Relaxed point defects in PtS (P42/m)

Each is one defect in a periodic cell, named by the atoms that it adds and removes. Nearby atoms may have rearranged, and its site needn't be the most stable one. Unless it was free, the lattice is the bulk crystal's, which may come from another functional.

One interstitial Cu atom (CuPt32S32, charge +2, atomic moments summing to 0.9 μB), loosely relaxed in r2SCAN:
65
Lattice="6.4501 6.4501 -6.6161 6.4501 -6.4501 -6.6161 -6.4501 6.4501 -6.6161" pbc="T T T"
Pt 6.42 6.464 -18.153
Pt 8.056 3.398 -16.507
Pt 3.221 6.446 -16.532
S 1.961 5.208 -15.028
S 4.482 7.663 -15.041
Pt 6.447 6.439 -14.871
S 7.641 1.947 -14.712
S 5.181 4.473 -14.724
Pt 3.014 1.735 -13.226
Pt 9.446 1.655 -13.223
Pt -0.018 3.242 -13.206
Pt 6.41 3.223 -13.22
Pt 3.384 4.826 -13.213
Pt 3.05 7.996 -13.206
Pt 0.066 9.697 -13.245
Cu 3.991 -0.509 -12.464
S 1.221 2.001 -11.695
S 7.691 2.003 -11.735
S -1.283 4.472 -11.718
S 5.185 4.507 -11.722
S 1.246 8.406 -11.713
S -1.237 10.932 -11.731
Pt -0.022 6.452 -11.594
Pt 6.507 0.017 -11.492
S 1.89 -1.276 -11.381
S 8.455 -1.25 -11.408
S 10.888 1.251 -11.439
S 4.48 1.365 -11.367
S 1.949 5.203 -11.4
S 4.461 7.674 -11.378
Pt 8.068 3.468 -9.99
Pt 8.107 -3.027 -9.91
Pt 3.201 0.034 -9.897
Pt -1.673 3.01 -9.936
Pt 4.777 3.113 -9.872
Pt 1.619 3.428 -9.895
Pt 3.181 6.448 -9.888
Pt -1.649 9.505 -9.935
S 1.972 -1.259 -8.417
S 4.447 1.288 -8.399
S 1.924 5.204 -8.377
S -2.029 7.734 -8.44
S 4.409 7.707 -8.388
Pt 6.42 0.007 -8.282
S 7.7 1.963 -8.157
Pt -0.105 6.431 -8.232
S 7.669 -4.434 -8.101
S 5.192 -1.982 -8.095
S 1.214 1.988 -8.102
S -1.361 4.385 -8.122
S 5.201 4.509 -8.081
Pt -3.526 4.19 -7.05
Pt 3.396 -1.658 -6.629
Pt 3.023 1.693 -6.619
Pt -0.061 3.221 -6.599
Pt 3.407 4.802 -6.599
S 1.241 2.007 -5.117
Pt -0.015 0.023 -4.989
S -1.099 4.436 -4.967
S 1.965 -1.214 -4.879
S 4.479 1.293 -4.845
Pt 3.198 0.065 -3.373
Pt -1.656 3.022 -3.257
S 1.87 -1.128 -1.994
Pt -0.047 0.049 -1.628

One interstitial Mg atom (MgPt32S32, charge +2), loosely relaxed in r2SCAN:
65
Lattice="6.4501 6.4501 -6.6161 6.4501 -6.4501 -6.6161 -6.4501 6.4501 -6.6161" pbc="T T T"
Pt 8.104 3.422 -16.535
Pt 3.244 6.43 -16.527
S 1.982 5.2 -15.025
S 4.478 7.687 -15.032
S 7.712 1.974 -14.76
S 5.213 4.474 -14.732
Mg 5.028 0.089 -13.235
Pt 9.48 1.61 -13.232
Pt 3.012 1.753 -13.23
Pt 6.436 3.18 -13.231
Pt 3.411 4.793 -13.234
Pt 3.041 8.093 -13.23
Pt 0.008 9.684 -13.231
S -1.243 10.952 -11.764
S 1.232 1.998 -11.733
S 7.71 1.976 -11.703
S -1.268 4.463 -11.733
S 5.208 4.475 -11.732
S 1.254 8.436 -11.731
Pt 0.01 0.005 -11.623
Pt -0.005 6.452 -11.598
S 8.453 -1.266 -11.39
S 1.981 -1.249 -11.418
S 10.917 1.22 -11.44
S 1.981 5.199 -11.441
S 4.477 7.685 -11.429
Pt 6.51 0.01 -11.324
S 4.422 1.348 -11.277
Pt -1.662 9.55 -9.984
Pt 8.109 -3.039 -9.91
Pt 3.202 0.015 -9.886
Pt -1.665 2.993 -9.948
Pt 4.791 3.1 -9.864
Pt 1.659 3.413 -9.936
Pt 8.106 3.419 -9.927
Pt 3.241 6.431 -9.936
S -2.029 7.8 -8.571
S 2.004 5.186 -8.457
Pt 0.059 6.461 -8.537
S 1.976 -1.262 -8.405
S 4.459 1.271 -8.38
S -4.469 5.201 -8.432
S 4.467 7.673 -8.407
Pt 0.006 -0.003 -8.263
Pt 6.445 0.002 -8.278
S -1.227 4.408 -8.186
S 7.684 -4.454 -8.112
S 5.185 -1.987 -8.112
S 1.25 1.982 -8.119
S 7.707 1.983 -8.113
S 5.21 4.501 -8.083
Pt 6.434 -3.215 -6.615
Pt 3.401 -1.668 -6.614
Pt 3.032 1.67 -6.615
Pt 0.021 3.229 -6.616
Pt -3.068 4.679 -6.617
Pt 3.398 4.833 -6.616
S 1.247 1.983 -5.112
Pt 0.005 -0.003 -4.983
S -1.231 4.409 -5.047
S 1.971 -1.264 -4.825
S 4.458 1.269 -4.849
Pt 3.203 0.013 -3.345
Pt -1.666 2.996 -3.284
Pt 0.009 0.005 -1.62

One interstitial Mg atom (MgPt32S32), loosely relaxed in r2SCAN:
65
Lattice="6.4501 6.4501 -6.6161 6.4501 -6.4501 -6.6161 -6.4501 6.4501 -6.6161" pbc="T T T"
Pt 6.423 6.461 -18.211
Pt 8.09 3.439 -16.521
Pt 3.213 6.418 -16.523
S 1.95 5.198 -15.01
S 4.446 7.68 -15.024
Pt 6.425 6.446 -14.876
S 7.685 1.977 -14.76
S 5.182 4.467 -14.729
Mg 5.043 0.075 -13.221
Pt 9.44 1.637 -13.222
Pt 2.973 1.76 -13.219
Pt 6.406 3.177 -13.218
Pt 3.393 4.798 -13.222
Pt 3.017 8.094 -13.22
Pt -0.003 9.679 -13.218
S 1.206 1.994 -11.707
S 7.683 1.977 -11.682
S -1.297 4.457 -11.718
S 5.177 4.469 -11.714
S 1.243 8.432 -11.712
S -1.261 10.941 -11.737
Pt 6.427 6.444 -11.594
Pt -0.033 6.452 -11.577
S 8.422 -1.278 -11.401
S 1.942 -1.239 -11.411
S 10.881 1.223 -11.436
S 1.951 5.195 -11.433
S 4.448 7.677 -11.416
Pt 6.481 0.003 -11.259
S 4.387 1.343 -11.286
Pt -1.679 9.526 -9.97
Pt 8.092 -3.032 -9.903
Pt 3.174 0.011 -9.868
Pt -1.703 2.98 -9.932
Pt 4.767 3.082 -9.853
Pt 1.643 3.42 -9.918
Pt 8.09 3.441 -9.924
Pt 3.211 6.42 -9.917
Pt 0.035 6.45 -8.555
S -2.063 7.794 -8.529
S 1.944 -1.26 -8.385
S 4.432 1.271 -8.363
S -4.499 5.21 -8.418
S 1.977 5.171 -8.42
S 4.437 7.667 -8.386
Pt 6.427 6.455 -8.261
Pt 6.414 0.004 -8.236
S -1.272 4.413 -8.182
S 7.658 -4.46 -8.114
S 5.159 -1.994 -8.108
S 1.217 1.985 -8.111
S 7.694 1.982 -8.114
S 5.193 4.491 -8.081
Pt 6.407 -3.226 -6.604
Pt 3.384 -1.669 -6.607
Pt 2.989 1.669 -6.599
Pt -0.025 3.232 -6.604
Pt -3.081 4.656 -6.624
Pt 3.401 4.804 -6.603
S 1.21 1.988 -5.095
S -1.281 4.411 -5.024
S 1.946 -1.26 -4.827
S 4.436 1.267 -4.844
Pt 3.173 0.018 -3.34
Pt -1.706 2.976 -3.272

One interstitial Mg atom (MgPt32S32, charge +1, atomic moments summing to 0.9 μB), relaxed in r2SCAN:
65
Lattice="6.4501 6.4501 -6.6161 6.4501 -6.4501 -6.6161 -6.4501 6.4501 -6.6161" pbc="T T T"
Pt 6.427 6.454 -18.206
Pt 8.083 3.429 -16.522
Pt 3.211 6.425 -16.518
S 1.954 5.194 -15.013
S 4.45 7.682 -15.022
Pt 6.428 6.444 -14.855
S 7.685 1.975 -14.754
S 5.182 4.468 -14.725
Mg 5.04 0.104 -13.22
Pt 9.447 1.619 -13.221
Pt 2.974 1.754 -13.221
Pt 6.408 3.179 -13.22
Pt 3.388 4.796 -13.222
Pt 3.013 8.093 -13.222
S 1.203 1.992 -11.716
S 7.683 1.975 -11.687
S -1.296 4.457 -11.721
S 5.178 4.47 -11.717
S 1.232 8.434 -11.718
S -1.266 10.945 -11.745
Pt -0.033 6.45 -11.579
Pt 6.425 6.445 -11.585
S 8.429 -1.275 -11.392
S 1.952 -1.245 -11.407
S 10.885 1.219 -11.431
S 1.952 5.194 -11.432
S 4.446 7.682 -11.419
Pt 6.484 0.002 -11.276
S 4.387 1.345 -11.277
Pt -1.686 9.536 -9.97
Pt 8.087 -3.037 -9.904
Pt 3.176 0.013 -9.871
Pt -1.699 2.986 -9.933
Pt 4.761 3.089 -9.855
Pt 1.634 3.413 -9.923
Pt 8.08 3.43 -9.92
Pt 3.21 6.425 -9.924
Pt 0.035 6.452 -8.546
S -2.061 7.794 -8.548
S 1.947 -1.264 -8.392
S 4.435 1.269 -8.367
S -4.496 5.204 -8.419
S 1.98 5.174 -8.435
S 4.437 7.668 -8.393
Pt 6.419 -0.001 -8.244
S -1.261 4.41 -8.178
Pt 6.43 6.453 -8.235
S 7.656 -4.458 -8.111
S 5.156 -1.994 -8.105
S 1.22 1.981 -8.11
S 7.684 1.984 -8.108
S 5.187 4.494 -8.08
Pt 6.407 -3.223 -6.605
Pt 3.377 -1.67 -6.605
Pt 2.997 1.659 -6.605
Pt -0.014 3.227 -6.605
Pt 6.437 3.234 -6.604
Pt -3.085 4.682 -6.605
Pt 3.388 4.812 -6.605
S 1.218 1.982 -5.1
S -1.263 4.41 -5.031
S 1.943 -1.264 -4.819
S 4.432 1.267 -4.842
Pt 3.175 0.012 -3.338
Pt -1.696 2.985 -3.275

One interstitial P atom (PPt32S32, charge -1), loosely relaxed in r2SCAN:
65
Lattice="6.4501 6.4501 -6.6161 6.4501 -6.4501 -6.6161 -6.4501 6.4501 -6.6161" pbc="T T T"
Pt 6.26 6.12 -18.348
Pt 8.086 3.4 -16.578
S 1.98 5.223 -15.051
S 4.484 7.7 -15.052
S 7.667 2.015 -14.754
S 5.175 4.458 -14.769
Pt 6.452 6.442 -14.783
Pt 3.148 1.736 -13.256
Pt 9.458 1.682 -13.253
Pt 6.415 3.235 -13.253
Pt 3.051 8.117 -13.269
Pt 3.424 4.866 -13.246
P 1.582 2.546 -11.887
S 7.674 1.985 -11.76
S -1.244 4.477 -11.762
S 1.24 8.425 -11.766
S 5.197 4.495 -11.739
Pt 6.438 0.007 -11.599
Pt 0.007 6.459 -11.571
S 1.954 -1.335 -11.512
S 10.879 1.192 -11.512
S 4.511 7.753 -11.462
S 8.408 -1.25 -11.429
S 4.479 1.243 -11.435
S 2.058 5.39 -11.429
S 0.808 1.233 -10.613
Pt 3.198 -0.01 -9.959
Pt 9.67 0 -9.951
Pt -1.626 3.007 -9.969
Pt 8.079 3.401 -9.953
Pt 8.098 -3.026 -9.922
Pt 4.791 3.031 -9.941
Pt 1.861 3.683 -9.94
Pt 3.286 6.583 -9.907
Pt -1.696 9.372 -9.937
S -1.965 7.605 -8.456
S 1.965 -1.256 -8.431
S 4.453 1.233 -8.45
S -4.49 5.161 -8.43
S 2.025 5.383 -8.366
S 4.519 7.775 -8.389
Pt 6.44 0.006 -8.312
Pt 0.014 6.474 -8.294
S 5.138 -1.93 -8.185
S 7.72 1.964 -8.158
S -1.214 4.45 -8.163
S 7.738 -4.458 -8.113
S 5.17 4.459 -8.131
S 1.335 2.05 -8.041
Pt 6.501 -3.111 -6.668
Pt 6.403 3.135 -6.667
Pt -3.035 4.75 -6.661
Pt 3.393 -1.65 -6.647
Pt 3.066 1.649 -6.589
Pt 0.032 3.257 -6.612
Pt 3.338 4.759 -6.623
S 5.026 4.197 -5.187
S 1.267 1.993 -5.101
S -1.263 4.483 -5.148
Pt 0.01 0.015 -4.978
S 1.956 -1.276 -4.839
S 4.456 1.16 -4.799
Pt 3.203 -0.066 -3.32
Pt -1.647 3.08 -3.339
Pt 0.006 0 -1.611

One interstitial P atom (PPt32S32, charge +1), loosely relaxed in r2SCAN:
65
Lattice="6.4501 6.4501 -6.6161 6.4501 -6.4501 -6.6161 -6.4501 6.4501 -6.6161" pbc="T T T"
Pt 8.076 3.43 -16.537
S 1.933 5.255 -15.065
S 4.431 7.718 -15.041
Pt 6.389 6.451 -14.884
S 7.702 1.977 -14.751
S 5.18 4.452 -14.758
Pt 4.296 1.193 -13.235
Pt 9.478 1.648 -13.232
P 2.596 2.496 -13.232
Pt 6.415 3.184 -13.233
Pt 3.345 4.755 -13.235
Pt 3.014 8.114 -13.232
Pt 0.021 9.727 -13.232
S 7.699 1.977 -11.715
S 1.083 2.062 -11.684
S -1.347 4.522 -11.717
S 5.178 4.456 -11.711
S 1.239 8.454 -11.738
S -1.235 10.973 -11.748
Pt -0.014 0.032 -11.58
Pt -0.034 6.48 -11.63
Pt 6.388 6.455 -11.576
S 8.475 -1.28 -11.447
S 1.991 -1.207 -11.407
Pt 6.514 -0.038 -11.433
S 10.892 1.253 -11.426
S 1.931 5.254 -11.402
S 4.428 7.719 -11.422
S 4.608 1.162 -11.07
Pt -1.632 9.504 -10.024
Pt 8.056 -3.004 -9.93
Pt 9.657 0.009 -9.931
Pt -1.698 3.046 -9.922
Pt 1.608 3.447 -9.915
Pt 8.077 3.431 -9.932
Pt 3.206 6.459 -9.918
Pt 3.182 -0.003 -9.806
Pt 4.822 3.053 -9.829
S -1.841 7.613 -8.782
S 1.883 -1.264 -8.394
S -4.455 5.242 -8.444
S 2.028 5.173 -8.4
Pt 0.066 6.412 -8.419
S 4.445 7.701 -8.421
S 4.433 1.284 -8.313
S 7.535 -4.392 -8.163
Pt 6.419 0.032 -8.221
S 5.107 -1.927 -8.132
S 1.182 1.992 -8.126
S 7.694 2.007 -8.112
S -1.251 4.473 -8.144
S 5.217 4.518 -8.101
Pt 6.291 -3.165 -6.617
Pt 3.317 -1.637 -6.617
Pt 2.965 1.681 -6.618
Pt -0.046 3.235 -6.617
Pt 3.444 4.805 -6.616
Pt -3.02 4.861 -6.616
S 1.181 1.995 -5.108
S -1.254 4.471 -5.088
S 4.431 1.283 -4.923
S 1.881 -1.262 -4.842
Pt 3.183 -0.003 -3.429
Pt -1.698 3.045 -3.307
Pt -0.011 0.025 -1.653

One interstitial P atom (PPt32S32, charge +3), loosely relaxed in r2SCAN:
65
Lattice="6.4501 6.4501 -6.6161 6.4501 -6.4501 -6.6161 -6.4501 6.4501 -6.6161" pbc="T T T"
Pt 8.105 3.418 -16.539
S 1.975 5.206 -15.041
S 4.477 7.673 -15.05
S 7.684 1.988 -14.753
S 5.195 4.491 -14.737
P 4.973 0.097 -13.234
Pt 9.459 1.614 -13.233
Pt 3.083 1.73 -13.23
Pt 0.016 3.243 -13.231
Pt 6.413 3.201 -13.232
Pt 3.395 4.816 -13.235
Pt 3.047 8.101 -13.231
Pt 0.016 9.686 -13.232
S -1.235 10.971 -11.78
S 1.26 2.002 -11.736
S 7.682 1.99 -11.712
S -1.255 4.458 -11.737
S 5.191 4.492 -11.729
S 1.257 8.437 -11.731
Pt 0.02 0.011 -11.639
Pt 6.457 6.442 -11.598
Pt 0.003 6.455 -11.573
S 10.909 1.208 -11.466
S 8.426 -1.261 -11.412
S 1.993 -1.246 -11.41
Pt 6.431 0.002 -11.401
S 1.975 5.205 -11.426
S 4.476 7.671 -11.413
S 4.396 1.383 -11.22
Pt -1.662 2.968 -9.972
Pt -1.662 9.578 -10.002
Pt 8.114 -3.035 -9.917
Pt 3.201 0.017 -9.874
Pt 9.676 -0.021 -9.931
Pt 1.662 3.417 -9.931
Pt 8.104 3.416 -9.924
Pt 3.223 6.431 -9.918
Pt 4.789 3.128 -9.846
S -2.053 7.834 -8.627
Pt -0.018 6.449 -8.455
S 1.976 -1.273 -8.397
S 4.471 1.278 -8.375
S -4.455 5.204 -8.44
S 1.979 5.19 -8.437
S 4.462 7.658 -8.382
Pt 0.008 -0.008 -8.256
Pt 6.453 0.005 -8.294
S -1.201 4.333 -8.218
S 7.713 -4.449 -8.11
S 5.199 -1.992 -8.11
S 1.267 1.965 -8.126
S 7.71 1.985 -8.115
S 5.218 4.52 -8.068
Pt 3.413 -1.671 -6.616
Pt 3.043 1.657 -6.615
Pt 0.03 3.185 -6.617
Pt -2.973 4.732 -6.617
Pt 3.394 4.833 -6.616
S 1.263 1.966 -5.106
S -1.203 4.334 -5.016
S 4.47 1.276 -4.855
S 1.973 -1.274 -4.835
Pt 3.2 0.018 -3.357
Pt -1.661 2.969 -3.261
Pt 0.022 0.01 -1.597

One interstitial P atom (PPt32S32, atomic moments summing to 0.8 μB), loosely relaxed in r2SCAN:
65
Lattice="6.4501 6.4501 -6.6161 6.4501 -6.4501 -6.6161 -6.4501 6.4501 -6.6161" pbc="T T T"
Pt 6.27 6.106 -18.301
Pt 8.085 3.384 -16.567
S 1.968 5.229 -15.047
S 4.486 7.698 -15.045
S 5.17 4.453 -14.767
Pt 6.44 6.441 -14.779
S 7.675 2.007 -14.739
Pt 3.165 1.752 -13.284
Pt 6.417 3.233 -13.251
Pt 3.047 8.122 -13.268
Pt 9.474 1.678 -13.242
Pt 3.418 4.875 -13.245
P 1.625 2.579 -11.905
S 7.68 1.985 -11.757
S -1.248 4.471 -11.756
S 1.233 8.417 -11.769
S 5.195 4.499 -11.744
Pt 6.436 0.008 -11.581
Pt 0.001 6.456 -11.569
S 1.944 -1.39 -11.529
S 10.899 1.189 -11.487
S 4.484 1.261 -11.456
S 4.506 7.756 -11.461
S 8.409 -1.241 -11.426
S 2.054 5.4 -11.427
S 0.953 1.16 -10.639
Pt 3.151 -0.002 -9.992
Pt -1.608 2.994 -9.962
Pt 8.083 3.401 -9.956
Pt 8.091 -3.019 -9.923
Pt 9.67 0.003 -9.941
Pt 4.791 3.041 -9.945
Pt 1.858 3.688 -9.941
Pt 3.283 6.586 -9.904
Pt -1.703 9.376 -9.945
S 4.431 1.252 -8.46
S -1.963 7.604 -8.473
S 1.949 -1.265 -8.425
S -4.488 5.163 -8.439
S 2.02 5.385 -8.363
S 4.523 7.772 -8.388
Pt 6.423 0.013 -8.315
Pt 0.014 6.477 -8.28
S 5.138 -1.932 -8.18
S 7.713 1.966 -8.164
S -1.212 4.455 -8.159
S 7.736 -4.456 -8.119
S 5.17 4.467 -8.134
S 1.317 2.06 -8.037
Pt 6.486 -3.137 -6.655
Pt 6.396 3.132 -6.671
Pt -3.035 4.753 -6.669
Pt 3.392 -1.651 -6.643
Pt 3.05 1.655 -6.592
Pt 0.029 3.267 -6.603
Pt 3.338 4.766 -6.623
S 5.025 4.203 -5.194
S 1.26 1.996 -5.098
S -1.269 4.489 -5.14
Pt 0.004 0.017 -4.975
S 1.95 -1.274 -4.841
S 4.45 1.163 -4.809
Pt 3.204 -0.067 -3.33
Pt -1.655 3.081 -3.338
Pt 0.013 0.002 -1.614

One interstitial P atom (PPt32S32, charge +2, atomic moments summing to 0.9 μB), loosely relaxed in r2SCAN:
65
Lattice="6.4501 6.4501 -6.6161 6.4501 -6.4501 -6.6161 -6.4501 6.4501 -6.6161" pbc="T T T"
Pt 8.081 3.429 -16.537
S 1.918 5.255 -15.081
S 4.432 7.715 -15.047
Pt 6.38 6.447 -14.888
S 7.702 1.975 -14.754
S 5.171 4.445 -14.755
Pt 4.299 1.188 -13.233
Pt 9.476 1.657 -13.233
P 2.591 2.481 -13.233
Pt 6.403 3.17 -13.233
Pt 3.306 4.759 -13.233
Pt 3.025 8.11 -13.233
Pt 0.029 9.726 -13.232
S 7.7 1.977 -11.712
S 1.083 2.084 -11.683
S 5.168 4.445 -11.71
S -1.356 4.525 -11.716
S 1.24 8.45 -11.737
S -1.223 10.976 -11.747
Pt 0.001 0.036 -11.602
Pt 6.378 6.448 -11.586
Pt -0.041 6.481 -11.624
S 8.478 -1.278 -11.457
S 1.994 -1.209 -11.408
Pt 6.515 -0.037 -11.436
S 10.896 1.252 -11.434
S 1.917 5.254 -11.385
S 4.429 7.715 -11.417
S 4.609 1.16 -11.062
Pt -1.62 9.506 -10.019
Pt 8.063 -3.003 -9.944
Pt 9.664 0.006 -9.938
Pt -1.7 3.043 -9.926
Pt 1.612 3.447 -9.906
Pt 8.08 3.429 -9.928
Pt 3.214 6.455 -9.911
Pt 3.178 -0.003 -9.807
Pt 4.827 3.056 -9.829
S -1.838 7.608 -8.787
S 1.876 -1.264 -8.396
S -4.453 5.242 -8.442
S 2.031 5.171 -8.393
Pt 0.067 6.411 -8.411
S 4.448 7.703 -8.415
S 4.43 1.287 -8.312
S 7.535 -4.366 -8.168
Pt 6.41 0.03 -8.222
S 5.096 -1.926 -8.133
S 1.182 1.984 -8.123
S 7.692 1.999 -8.111
S -1.242 4.467 -8.148
S 5.231 4.525 -8.101
Pt 6.287 -3.155 -6.616
Pt 3.306 -1.634 -6.616
Pt 2.968 1.695 -6.616
Pt -0.042 3.23 -6.616
Pt 3.458 4.812 -6.617
Pt -3.003 4.871 -6.617
S 1.179 1.985 -5.11
S -1.245 4.469 -5.086
S 4.428 1.288 -4.92
S 1.873 -1.264 -4.838
Pt 3.179 -0.003 -3.427
Pt -1.7 3.044 -3.308
Pt 0.003 0.034 -1.642

One interstitial F atom (FPt72S72, charge +1), relaxed in r2SCAN:
145
Lattice="6.4501 -12.9003 0 12.9003 0 -6.6161 0 6.4501 13.2322" pbc="T T T"
S 14.161 -4.46 -5.118
S 11.661 -1.98 -5.121
Pt 12.916 0.002 -4.975
S 17.391 -11.642 -4.826
S 14.886 -7.678 -4.826
Pt 17.701 -9.862 -3.312
Pt 14.571 -9.453 -3.317
Pt 9.675 -6.447 -3.307
Pt 16.125 -6.45 -3.309
Pt 11.239 -3.407 -3.309
Pt 8.12 -3.064 -3.338
Pt 14.547 -3.037 -3.304
Pt 9.702 -0.01 -3.342
Pt 6.453 -0.002 -2.039
S 10.899 -11.627 -1.895
S 8.454 -1.273 -1.896
S 8.44 -7.699 -1.804
S 14.876 -7.684 -1.805
S 10.913 -5.197 -1.807
S 10.907 1.245 -1.813
Pt 12.895 -6.448 -1.658
S 14.155 -10.895 -1.564
Pt 6.457 -6.452 -1.647
S 5.193 -2.005 -1.564
Pt 12.884 -0.002 -1.64
S 11.655 -8.437 -1.5
S 18.089 -8.439 -1.498
S 7.693 -4.459 -1.502
S 14.138 -4.465 -1.496
S 11.624 -1.976 -1.492
Pt 9.529 -11.278 0.001
Pt 6.472 -9.677 -0.001
Pt 12.888 -9.711 0
Pt 9.87 -8.104 0.001
Pt 16.3 -8.095 0.002
Pt 3.05 -4.803 -0.002
Pt 9.479 -4.795 -0.002
Pt 15.928 -4.804 0.003
Pt 6.46 -3.189 -0.001
Pt 12.877 -3.223 0.001
Pt 3.441 -1.614 0.002
Pt 9.82 -1.622 -0.001
F 6.445 0.003 -0.001
Pt 9.458 1.615 -0.002
Pt 12.885 3.22 0.003
S 7.725 -10.924 1.492
S 5.211 -8.435 1.495
S 11.656 -8.44 1.5
S 18.088 -8.43 1.498
S 7.693 -4.463 1.499
S 14.136 -4.463 1.5
S 11.623 -1.977 1.49
Pt 12.892 -6.448 1.648
S 5.193 -2.005 1.563
Pt 12.88 -0.001 1.648
S 7.706 2.006 1.563
Pt 6.454 -6.452 1.659
S 8.436 -7.703 1.807
S 14.88 -7.676 1.811
S 4.473 -5.215 1.804
S 10.91 -5.201 1.803
S 17.366 -5.195 1.803
S 14.863 -1.253 1.806
S 1.993 -1.245 1.814
S 10.903 1.247 1.809
S 8.45 -1.272 1.894
S 4.445 1.274 1.896
Pt 6.446 0.002 2.037
Pt 11.227 -9.834 3.336
Pt 8.107 -9.492 3.308
Pt 9.675 -6.453 3.307
Pt 16.129 -6.432 3.311
Pt 4.777 -3.445 3.317
Pt 11.236 -3.41 3.304
Pt 8.12 -3.065 3.333
Pt 14.541 -3.037 3.308
Pt 3.197 0.011 3.343
Pt 9.699 -0.009 3.339
Pt 11.249 3.044 3.306
Pt 8.12 3.451 3.317
S 8.43 -7.704 4.81
S 14.889 -7.672 4.82
S 4.464 -5.222 4.825
S 10.917 -5.198 4.804
S 17.386 -5.196 4.809
S 1.959 -1.258 4.826
S 8.444 -1.265 4.832
S 14.883 -1.254 4.812
S 4.451 1.266 4.833
S 10.937 1.264 4.819
Pt 6.447 -0.001 4.918
Pt 6.446 -6.466 4.981
Pt 12.904 -6.435 4.984
Pt 12.912 0.004 4.964
S 11.655 -8.409 5.132
S 7.688 -4.489 5.125
S 14.156 -4.462 5.12
S 5.183 -1.996 5.112
S 11.655 -1.977 5.115
S 1.238 1.98 5.121
S 7.709 1.998 5.108
S 14.162 1.982 5.117
S 11.665 4.474 5.109
Pt 9.86 -8.097 6.618
Pt 9.48 -4.806 6.603
Pt 15.95 -4.797 6.611
Pt 6.444 -3.228 6.615
Pt 12.906 -3.221 6.616
Pt 3.4 -1.652 6.621
Pt 9.87 -1.644 6.628
Pt 16.322 -1.648 6.61
Pt 3.022 1.642 6.628
Pt 9.491 1.649 6.614
Pt 6.45 3.226 6.616
Pt 12.915 3.231 6.613
Pt 9.877 4.81 6.603
S 7.695 -4.471 8.116
S 14.166 -4.453 8.119
S 5.194 -1.988 8.112
S 11.663 -1.96 8.106
S 1.235 1.978 8.123
S 7.695 1.96 8.099
S 5.192 4.454 8.123
Pt 6.437 -6.452 8.269
Pt 12.903 -6.448 8.313
Pt 6.445 -0.014 8.251
Pt 12.904 0.017 8.252
S 8.413 -7.712 8.413
S 10.906 -5.184 8.399
S 8.433 -1.252 8.427
S 4.46 1.223 8.411
S 10.92 1.255 8.422
S 8.449 5.187 8.398
Pt 9.652 -6.44 9.892
Pt 4.808 -3.412 9.923
Pt 11.231 -3.385 9.897
Pt 8.114 -3.04 9.928
Pt 3.219 -0.017 9.921
Pt 4.779 2.999 9.915
Pt 1.652 3.408 9.926
S 4.47 1.226 11.42
S 1.996 5.205 11.423
Pt 6.469 -6.449 11.585
S 7.727 -4.472 11.742
S 5.214 -1.987 11.731
